Relaxed structures: amorphous Ta50Al20Ba18Y12 oxide

A learned potential made each cell by melting and quenching, and DFT then relaxed it at 0 K.

A cell of the glass, with its volume free (Al7Ba6O65Ta17Y4), relaxed in r2SCAN+rVV10:
99
Lattice="11.2356 0 0 0 11.2356 0 0 0 11.2356" pbc="T T T"
Ta 5.073 1.248 0.258
O 4.821 3.236 0.334
O 10.96 5.087 0.49
O 8.458 10.872 0.591
O 9.594 2.093 1.048
Al 4.729 9.292 1.034
Y 6.8 4.402 1.07
Ta 3.262 4.282 1.185
O 9.901 7.813 1.334
O 6.289 8.58 1.328
O 6.816 1.925 1.424
O 4.758 11.039 1.384
Ta 9.605 5.982 1.549
O 4.796 5.401 1.693
O 2.699 2.608 1.835
O 3.63 8.186 1.91
O 8.814 4.123 2.237
O 2.295 5.607 2.179
O 7.671 6.27 2.257
Ba 1.005 8.659 2.461
O 2.086 11.14 2.51
Al 6.706 7.645 2.721
O 10.994 1.018 2.922
Ta 9.919 2.637 2.942
O 0.565 3.374 3.013
O 10.693 6.031 3.136
Ta 3.728 6.667 3.106
Ta 1.692 1.521 3.152
Al 6.767 1.779 3.188
Ba 8.926 10.327 3.183
O 5.996 0.361 3.778
O 8.431 1.71 3.763
O 5.931 3.202 3.754
O 5.446 7.045 3.87
O 7.467 8.516 3.997
Al 0.221 4.767 4.068
O 3.513 1.778 4.178
O 3.764 4.86 4.211
O 2.628 7.492 4.364
O 10.022 3.809 4.675
Ba 7.741 5.001 4.669
O 11.164 9.875 4.686
Ta 4.504 0.196 4.957
O 1.101 1.433 5.137
Ta 4.482 3.442 5.089
O 5.091 9.627 5.223
O 2.692 10.649 5.363
Al 6.421 8.416 5.453
O 1.019 5 5.579
Ta 0.685 10.865 6.004
O 9.77 6.667 6.246
Y 3.14 8.645 6.212
O 5.128 1.356 6.253
O 5.637 4.352 6.27
O 7.005 6.791 6.265
O 2.943 3.351 6.38
O 7.814 9.231 6.402
Al 1.503 2.37 6.603
Y 10.372 4.559 6.946
Al 2.146 5.393 6.879
O 5.144 7.971 7.006
O 10.439 0.163 7.089
O 11.121 2.62 7.241
O 1.703 7.108 7.238
Ta 8.673 7.739 7.227
O 3.824 5.702 7.34
O 1.268 9.576 7.313
Ba 7.586 0.448 7.417
O 8.251 4.144 7.435
Ta 5.633 6.047 7.572
O 1.741 1.055 7.789
O 3.919 9.991 7.931
O 1.392 4.545 8.237
O 9.985 8.592 8.363
O 7.957 6.646 8.626
Ta 0.644 8.032 8.556
Ta 11.009 1.287 8.782
Ba 3.904 3.259 8.862
O 6.084 4.736 8.94
Ta 5.156 8.912 8.895
O 6.833 9.629 8.869
O 9.987 4.434 9.206
Ta 8.063 4.677 9.276
O 5.321 7.066 9.282
O 9.163 1.243 9.414
Y 2.469 10.738 9.388
O 0.208 6.472 9.476
O 0.366 11.12 9.786
O 1.678 8.711 9.881
O 0.47 2.659 9.965
Ta 0.522 4.593 10.041
O 6.433 0.891 10.279
O 3.647 1.121 10.308
O 7.652 3.257 10.491
O 4.336 9.434 10.543
Ba 8.253 8.483 10.733
O 2.424 4.578 10.778
O 8.319 5.676 11.09
Ta 8.294 1.339 11.176

A cell of the glass, with its volume free (Al7Ba6O65Ta17Y4), relaxed in r2SCAN+rVV10:
99
Lattice="11.2421 0 0 0 11.2421 0 0 0 11.2421" pbc="T T T"
O 8.759 4.051 0.019
O 2.956 7.707 0.183
Y 8.537 8.615 0.319
O 6.208 8.714 0.401
O 0.924 2.774 0.553
Ta 0.995 8.473 0.718
O 10.59 9.406 0.712
O 5.516 0.316 0.786
Ta 3.844 6.139 0.79
O 5.524 3.187 0.999
Y 10.633 4.572 1.105
O 0.468 6.725 1.286
Ta 7.432 3.248 1.443
O 7.967 10.486 1.693
O 1.863 9.635 1.891
Al 5.987 8.263 2.059
Ba 3.332 2.465 2.22
O 7.219 4.955 2.199
O 3.535 5.065 2.337
O 9.254 3.053 2.404
O 4.567 7.284 2.376
Ta 6.506 0.02 2.528
O 7.616 7.707 2.456
O 7.045 1.871 2.747
O 0.829 4.622 2.89
O 9.704 5.868 2.861
O 5.349 9.666 2.885
Ta 0.32 6.705 3.348
O 2.187 7.12 3.438
Ba 9.978 10.668 3.422
O 10.912 8.375 3.531
Ta 7.903 6.158 3.579
Y 3.301 9.094 3.555
O 4.773 0.837 3.855
Ta 4.085 5.966 4
O 4.954 4.071 4.086
Al 9.034 2.967 4.161
O 7.367 10.786 4.199
O 1.826 2.264 4.295
O 6.088 6.299 4.304
Ta 1.088 3.884 4.62
O 7.791 4.134 4.733
O 10.519 3.437 4.936
O 2.729 5.045 5.006
O 8.931 1.459 5.099
O 0.093 5.978 5.15
O 3.98 7.55 5.144
O 8.584 6.866 5.263
O 3.183 10.503 5.278
Ta 6.027 3.769 5.526
Ta 4.557 0.745 5.682
O 6.406 1.881 5.829
Ta 7.714 0.255 6
O 4.21 2.722 6.21
Al 10.087 6.797 6.168
O 8.966 10.052 6.155
O 5.833 10.746 6.34
Ba 6.28 7.95 6.5
O 0.46 10.942 6.5
O 11.002 8.183 6.642
O 1.298 3.705 6.658
Al 2.139 10.617 6.71
O 5.659 5.064 6.785
Ba 1.948 6.663 6.955
Al 10.497 9.774 7.067
O 3.06 0.829 7.191
Ba 10.37 2.285 7.292
Ta 2.703 2.801 7.456
O 9.977 5.967 7.718
O 8.125 0.728 7.811
O 2.538 9.327 7.843
O 3.179 4.142 8.622
O 8.726 3.699 8.731
O 10.198 10.191 8.73
O 1.416 2.196 8.837
O 7.345 6.241 8.781
O 3.627 6.904 8.884
Y 5.271 5.36 9.002
O 5.206 8.972 8.987
Ta 8.992 5.567 9.246
Al 8.841 11.153 9.2
O 5.726 3.316 9.346
O 5.603 0.571 9.41
Ta 3.232 8.656 9.485
O 9.697 1.296 9.94
O 0.129 4.571 10.021
Al 8.649 2.664 10.121
O 1.294 8.861 10.111
O 7.715 10.123 10.075
Ta 1.687 3.569 10.292
Ba 0.778 0.179 10.393
Ta 5.702 10.18 10.39
Ta 5.296 2.062 10.603
O 3.728 10.13 10.626
O 3.4 2.212 10.703
O 9.363 6.723 10.71
O 7.368 1.996 11.09
O 2.716 4.939 11.102
O 5.4 5.913 11.146

A cell of the glass, with its volume free (Al7Ba6O65Ta17Y4), relaxed in r2SCAN+rVV10:
99
Lattice="11.1817 0 0 0 11.1817 0 0 0 11.1817" pbc="T T T"
O 0.431 7.093 0.015
O 0.152 2.083 0.449
O 6.816 5.889 0.448
O 6.219 9.541 0.437
O 3.262 5.114 0.471
O 6.714 0.841 0.816
O 9.318 4.261 1.06
O 4.755 2.836 1.172
O 2.34 0.523 1.376
Ta 0.591 11.072 1.383
Ba 4.81 7.754 1.581
O 0.703 9.125 1.626
Ta 10.984 3.527 1.727
Al 0.206 7.235 1.807
O 8.894 9.396 1.857
Ta 7.313 10.344 1.887
Ta 8.066 5.434 2.024
O 9.365 6.905 1.957
Ta 2.381 5.197 2.103
O 0.405 5.42 2.109
Ta 6.152 2.102 2.18
O 1.761 3.399 2.188
O 10.263 0.606 2.279
O 7.176 3.658 2.355
O 2.177 7.126 2.363
O 7.795 0.683 3.06
O 6.567 6.314 3.1
Al 9.454 8.379 3.227
O 6.378 9.43 3.196
O 3.574 9.474 3.159
O 10.417 3.045 3.384
O 3.639 4.912 3.482
O 11.15 7.842 3.548
Ta 1.788 9.055 3.47
O 1.109 10.778 3.498
O 5.232 1.474 3.598
Al 9.416 0.344 3.792
Ba 2.759 1.605 3.901
O 8.558 5.155 3.877
O 9.394 9.857 4.402
O 8.509 7.662 4.561
O 4.254 7.33 4.695
Ta 7.185 6.24 4.953
Y 4.975 9.449 5.022
Y 9.192 3.468 5.178
Ta 3.865 5.625 5.229
O 1.934 8.903 5.345
O 9.556 1.177 5.38
Al 8.222 9.14 5.593
O 5.626 5.286 5.775
O 3.658 11.062 5.771
O 7.144 10.564 5.897
O 7.173 2.397 5.974
O 3.212 3.732 5.989
O 0.873 2.437 6.129
O 6.642 7.884 6.088
O 10.881 4.839 6.179
O 2.191 5.998 6.176
Ba 11.11 7.545 6.165
O 8.188 5.299 6.265
Ta 1.425 4.209 6.668
O 0.62 10.848 6.68
Ta 7.886 0.915 6.785
Ta 2.43 10.187 6.971
Ta 10.882 1.259 7.207
O 8.847 8.614 7.183
O 4.116 8.934 7.246
O 9.426 2.74 7.406
O 9.433 0.163 7.835
Ba 4.654 2.109 7.754
Al 7.28 8.013 7.789
Y 9.176 4.929 8.071
O 1.808 8.754 8.229
O 2.742 0.303 8.27
O 6.97 0.904 8.442
O 1.349 4.159 8.526
O 10.736 6.408 8.666
O 7.663 6.566 8.713
O 6.507 9.243 8.759
O 0.272 1.767 8.914
Ta 3.62 8.024 8.868
O 2.574 6.436 9.223
O 5.149 6.854 9.191
O 7.746 4.15 9.507
Ba 10.219 9.201 9.529
O 5.061 4.13 9.748
Ta 6.429 5.475 9.841
Ta 0.897 5.927 9.845
O 4.965 0.509 9.966
Ta 6.518 10.624 10.003
Al 1.066 2.787 10.109
Ba 8.925 1.944 10.323
O 2.771 2.485 10.298
O 3.65 9.069 10.367
Y 2.917 0.081 10.457
O 8.343 10.721 10.488
O 0.631 10.766 10.703
O 0.473 4.335 10.813
Al 3.96 3.563 10.999

A cell of the glass, with its volume free (Al7Ba6O65Ta17Y4), relaxed in r2SCAN+rVV10:
99
Lattice="11.1706 0 0 0 11.1706 0 0 0 11.1706" pbc="T T T"
O 9.502 4.842 0.054
O 3.623 6.706 0.203
O 6.585 5.586 0.545
Ba 2.172 9.289 0.486
O 0.629 4.538 0.633
O 10.564 10.001 0.565
Ta 10.583 6.359 0.787
Ta 6.672 10.403 1.018
O 1.677 1.323 1.135
Y 10.089 3.03 1.177
Al 6.726 3.976 1.222
Y 4.085 1.863 1.533
Y 5.322 6.992 1.659
O 3.683 10.817 1.904
O 2.958 3.822 1.998
O 8.28 10.503 1.991
O 1.462 6.607 2.05
O 10.325 7.903 2.109
O 8.241 3.776 2.224
O 5.942 0.433 2.342
O 5.641 3.176 2.296
O 6.016 9.109 2.301
Ta 1.405 4.614 2.425
Ta 10.138 10.176 2.392
O 10.312 5.293 2.53
O 10.24 0.921 2.562
O 3.575 8.42 2.647
Ta 1.235 1.188 2.919
O 0.914 10.352 2.941
O 0.401 2.999 2.971
O 7.284 6.442 3.185
O 4.199 6.007 3.266
Ta 4.712 10.258 3.376
O 2.914 1.644 3.556
Ta 8.612 5.279 3.561
Ta 2.681 7.069 3.639
Ba 7.782 1.597 3.836
Al 10.553 7.783 3.869
O 9.696 9.339 4.116
O 1.754 5.332 4.199
O 0.99 8.2 4.419
O 3.15 10.103 4.545
Ba 4.063 3.803 4.617
O 9.64 6.542 4.729
O 5.273 8.876 4.801
O 5.644 0.315 4.866
O 8.041 4.148 4.939
Al 1.408 9.944 4.861
O 0.818 0.474 5.062
O 3.145 7.268 5.531
Ba 7.604 8.267 5.521
O 9.863 2.05 5.762
O 1.547 3.296 5.783
Ta 3.907 8.922 6.142
O 5.985 2.739 6.21
O 7.842 0.729 6.293
Ta 0.622 1.902 6.397
Al 7.078 4.15 6.422
O 6.364 5.711 6.512
O 2.006 9.593 6.623
Ba 0.456 5.537 6.665
Ta 5.978 0.823 6.752
O 4.351 10.753 6.86
O 5.107 8.134 7.346
Ta 8.954 1.999 7.467
O 1.905 1.256 7.635
O 8.195 3.812 7.747
Al 5.693 6.593 7.822
O 0.407 7.877 7.783
O 10.787 2.726 7.927
O 6.583 10.267 7.979
Al 3.302 0.315 8.07
O 9.636 0.445 8.329
O 4.662 1.474 8.303
Al 1.612 9.212 8.34
O 7.119 1.644 8.46
O 9.648 6.164 8.467
O 4.688 5.628 8.828
O 2.739 7.866 8.819
O 8.993 9.018 8.8
O 6.995 7.235 8.872
O 1.866 5.029 9.03
Ta 10.371 7.677 9.2
O 2.713 10.394 9.234
Ta 7.121 9.131 9.288
O 0.213 9.769 9.4
Ta 3.106 6.263 9.635
Ta 5.787 2.031 9.875
Ba 1.549 2.697 9.901
Y 7.964 5.367 9.883
Ta 9.936 10.879 10.065
O 4.226 2.77 10.602
O 0.559 7.091 10.57
O 8.039 10.482 10.572
O 10.251 1.409 10.766
O 7.06 3.205 10.759
O 9.219 7.278 10.907
O 6.043 8.997 10.9
O 5.734 0.577 11.013

A cell of the glass, with its volume free (Al6Ba6O65Ta17Y5), relaxed in r2SCAN+rVV10:
99
Lattice="11.1397 0 0 0 11.1397 0 0 0 11.1397" pbc="T T T"
O 2.384 6.029 0.149
Ta 1.029 7.246 0.174
Ba 5.069 6.935 0.393
Ta 9.082 6.209 0.527
O 0.712 9.322 0.506
O 6.624 9.292 0.494
Y 9.838 9.388 1.128
Al 0.904 0.954 1.213
Al 5.204 3.237 1.273
Al 2.326 9.409 1.342
O 3.961 2.019 1.476
O 9.251 4.549 1.517
O 10.615 7.225 1.546
O 5.707 0.328 1.628
O 7.791 6.937 1.634
O 10.411 0.567 1.739
O 1.086 2.627 1.771
O 2.192 0.008 1.909
O 4.549 4.726 1.873
O 2.052 7.787 2.118
O 3.983 9.67 2.095
Al 6.706 10.114 2.066
O 6.659 2.855 2.19
O 8.391 10.339 2.594
Ta 4.082 0.512 2.708
Al 9.362 4.792 3.284
O 2.272 4.804 3.423
O 4.929 6.79 3.429
O 10.921 9.735 3.441
Ta 9.769 0.272 3.576
Ta 1.28 2.944 3.599
Y 0.645 6.518 3.581
O 6.176 9.486 3.638
Ta 4.158 5.108 3.66
O 10.912 4.151 3.805
O 2.913 1.864 3.875
O 9.68 6.408 3.9
Y 3.634 8.479 3.931
O 8.47 1.57 3.984
O 5.651 1.015 4.09
Ta 6.86 2.704 4.083
O 0.071 1.518 4.155
O 8.026 4.234 4.252
O 5.24 3.799 4.399
Ba 7.442 7.216 4.443
O 3.772 10.641 4.509
O 1.619 8.194 4.683
Ta 0.422 9.533 5.285
Ta 5.646 10.415 5.268
O 9.764 10.563 5.47
O 1.733 3.32 5.605
O 3.757 5.771 5.67
O 5.064 8.678 5.812
O 0.979 5.879 5.922
O 1.541 10.791 5.892
Y 2.918 1.311 6.132
O 6.963 2.398 6.056
O 7.263 10.526 6.282
Ba 9.988 3.061 6.477
Ta 2.565 4.652 6.637
O 10.927 8.329 6.628
O 4.972 0.497 6.767
O 7.231 6.532 7.169
Al 9.092 10.436 7.169
O 3.875 3.394 7.263
Ta 6.746 1.142 7.45
O 2.492 7.748 7.434
Ta 0.62 6.85 7.542
O 8.609 0.99 7.607
O 1.268 1.888 7.591
Y 5.105 7.324 7.595
O 9.993 6.252 7.989
O 10.618 10.637 8.101
O 1.645 5.18 8.214
O 8.489 9.006 8.154
Ta 8.286 6.988 8.645
O 6.282 2.528 8.657
O 4.41 9.035 8.724
O 2.215 10.75 8.681
Ta 0.439 0.871 8.893
O 4.595 5.591 8.881
Ta 2.583 8.967 8.954
Ta 4.841 3.745 9.129
O 6.577 10.982 9.111
O 10.354 2.254 9.296
O 0.952 7.779 9.366
O 6.605 7.785 9.387
O 3.465 2.803 9.816
O 8.183 5.589 10.016
Ta 7.54 9.568 9.965
Ba 4.262 0.354 10.385
Ba 1.217 3.838 10.52
O 8.989 8.016 10.509
O 1.207 0.995 10.664
O 10.895 5.913 10.709
O 8.814 10.697 10.727
O 5.772 3.727 10.834
O 2.959 8.775 10.866
Ba 8.328 2.284 10.991

A cell of the glass, with its volume free (Al7Ba7O66Ta17Y4), relaxed in r2SCAN+rVV10:
101
Lattice="11.3561 0 0 0 11.3561 0 0 0 11.3561" pbc="T T T"
O 10.253 8.669 0.134
O 1.838 6.97 0.158
Y 1.064 9.251 0.235
O 0.716 2.467 0.413
Ba 3.843 4.757 0.428
O 4.862 7.453 0.551
O 6.334 5.19 0.728
O 6.543 2.289 0.9
O 9.001 1.075 1.04
O 0.101 11.132 1.224
O 3.173 2.566 1.279
O 8.635 3.746 1.28
O 8.014 7.463 1.435
Ba 4.559 0.496 1.605
O 2.937 9.389 1.665
O 1.373 4.654 1.757
O 10.561 6.281 1.781
Ta 9.701 8.202 1.798
Ta 4.221 8.12 2.107
Al 7.957 2.267 2.151
Ta 1.561 2.732 2.203
Ta 1.063 6.513 2.183
O 0.479 8.389 2.226
O 9.287 9.921 2.505
Ta 10.176 0.343 2.644
O 3.003 6.743 2.749
O 11.161 2.083 2.853
O 5.248 9.629 2.97
O 2.27 1.032 3.111
Ba 7.495 5.696 3.282
O 8.603 1.164 3.431
O 7.094 3.185 3.498
O 5.288 7.247 3.644
O 4.763 1.881 3.834
O 2.228 3.446 4.014
O 9.587 7.73 4.015
O 0.877 6.381 4.136
Ba 1.355 9.577 4.394
O 10.739 11.21 4.366
O 5.164 4.634 4.612
Ta 3.018 1.814 4.683
O 9.807 5.019 4.844
Ta 5.313 8.922 4.774
Ta 5.949 2.932 5.003
Y 3.659 6.016 5.074
Ta 10.551 6.658 5.143
O 3.653 8.386 5.342
O 2.681 0.061 5.424
Ba 10.234 2.542 5.419
Ba 8.378 10.58 5.401
O 5.637 10.652 5.54
O 6.786 8.145 5.74
O 7.352 1.951 5.855
O 4.445 1.868 6.237
O 0.395 7.913 6.285
O 1.738 2.189 6.361
Al 5.007 0.29 6.823
Al 2.06 0.466 7.021
O 5.965 3.862 6.97
O 3.195 4.556 6.991
O 4.975 6.437 6.998
O 9.692 6.741 6.961
O 0.5 11.096 7.19
Al 6.242 7.605 7.326
O 9.357 0.881 7.443
O 8.947 4.11 7.72
O 9.665 9.351 7.674
O 3.598 10.824 7.652
Y 7.435 2.45 7.992
Ta 2.224 3.172 8.043
O 6.193 0.545 8.105
Ta 4.82 4.831 8.223
Ta 11.255 7.917 8.154
O 6.108 9.14 8.184
Ta 10.382 10.953 8.33
Ta 8.858 5.769 8.468
O 7.204 6.731 8.501
O 1.536 7.143 8.64
O 2.289 1.228 8.687
O 0.731 3.883 8.695
O 3.655 3.56 9.247
O 10.368 6.638 9.325
O 0.294 9.462 9.27
O 6.147 4.063 9.544
O 4.139 6.215 9.53
Ta 6.565 10.393 9.466
Ta 3.216 10.842 9.549
O 8.354 11.045 9.678
Al 2.745 7.242 9.901
O 3.008 9.023 9.946
O 10.682 0.689 10.032
O 8.351 2.473 10.064
O 8.407 5.307 10.332
O 4.884 11.197 10.27
Al 9.027 0.992 10.682
O 6.674 9.264 10.895
O 2.041 11.328 10.939
Y 6.862 7.075 11.004
Ba 10.834 4.561 11.087
Al 0.562 0.86 11.273
Ta 7.283 3.759 11.254
